Relaxed crystal structures

Cs2HgGe4Te8 (I-42m), relaxed in r2SCAN+rVV10:
{"group": "I-42m", "cell": {"a": 10.675, "c": 11.042}, "sites": [["Cs", "4d", 0, 0.5, 0.25], ["Hg", "2b", 0, 0, 0.5], ["Ge", "8i", 0.0837, 0.0837, 0.14], ["Te", "8f", 0.2624, 0, 0], ["Te", "8i", 0.1557, 0.1557, 0.3459]]}

Tl2Ge2Te3 (C2/c), relaxed in r2SCAN+rVV10:
{"group": "C2/c", "cell": {"a": 15.672, "b": 8.055, "c": 7.487, "beta": 109.57}, "sites": [["Tl", "8f", 0.1241, 0.5119, -0.0604], ["Ge", "8f", 0.1161, 0.0912, -0.0131], ["Te", "4e", 0, 0.1289, 0.25], ["Te", "8f", 0.2854, 0.347, 0.2861]]}

RaGe2Te5 (Fd-3m), relaxed in r2SCAN+rVV10:
{"group": "Fd-3m", "origin": 2, "cell": {"a": 17.037}, "sites": [["Ra", "16d", 0.5, 0.5, 0.5], ["Ge", "32e", 0.2073, 0.2073, 0.2073], ["Te", "32e", 0.2931, 0.2931, 0.2931], ["Te", "48f", 0.3048, 0.125, 0.125]]}

BaGe2Te5 (I-42d), relaxed in r2SCAN+rVV10:
{"group": "I-42d", "cell": {"a": 11.867, "c": 16.881}, "sites": [["Ba", "8d", 0.5538, 0.25, 0.125], ["Ge", "16e", 0.1678, 0.0194, 0.0828], ["Te", "16e", 0.3424, 0.0361, 0.1691], ["Te", "8c", 0, 0, 0.1799], ["Te", "16e", 0.1557, 0.2069, 0.0037]]}

BaGe2Te5 (R32), relaxed in r2SCAN+rVV10:
{"group": "R32", "cell": {"a": 11.843, "c": 29.408}, "sites": [["Ba", "3b", 0, 0, 0.5], ["Ba", "9d", 0.5506, 0, 0], ["Ge", "6c", 0, 0, 0.2076], ["Ge", "18f", 0.0956, 0.224, 0.0981], ["Te", "6c", 0, 0, 0.294], ["Te", "18f", 0.1937, 0.4554, 0.0684], ["Te", "18f", 0.0999, 0.2431, 0.1857], ["Te", "18f", -0.1029, -0.243, 0.066]]}

BaGe2Te5 (I-42m), relaxed in r2SCAN+rVV10:
{"group": "I-42m", "cell": {"a": 10.054, "c": 14.328}, "sites": [["Ba", "4d", 0, 0.5, 0.25], ["Ge", "8i", 0.1528, 0.1528, 0.0892], ["Te", "8i", 0.2881, 0.2881, 0.2044], ["Te", "8f", 0.3197, 0, 0], ["Te", "4e", 0, 0, 0.187]]}

BaGe2Te5 (P1), relaxed in r2SCAN+rVV10:
{"group": "P1", "cell": {"a": 6.521, "b": 7.143, "c": 7.197, "alpha": 66.76, "beta": 64.5, "gamma": 85.38}, "sites": [["Ba", "1a", 0, 0, 0], ["Ge", "1a", 0.4366, 0.4155, 0.1346], ["Ge", "1a", 0.7081, 0.2867, 0.5628], ["Te", "1a", 0.1176, 0.4479, 0.4958], ["Te", "1a", 0.4201, 0.0477, 0.1604], ["Te", "1a", 0.4239, 0.6989, 0.7646], ["Te", "1a", 0.8377, 0.4847, 0.1073], ["Te", "1a", 0.8578, 0.9163, 0.5636]]}
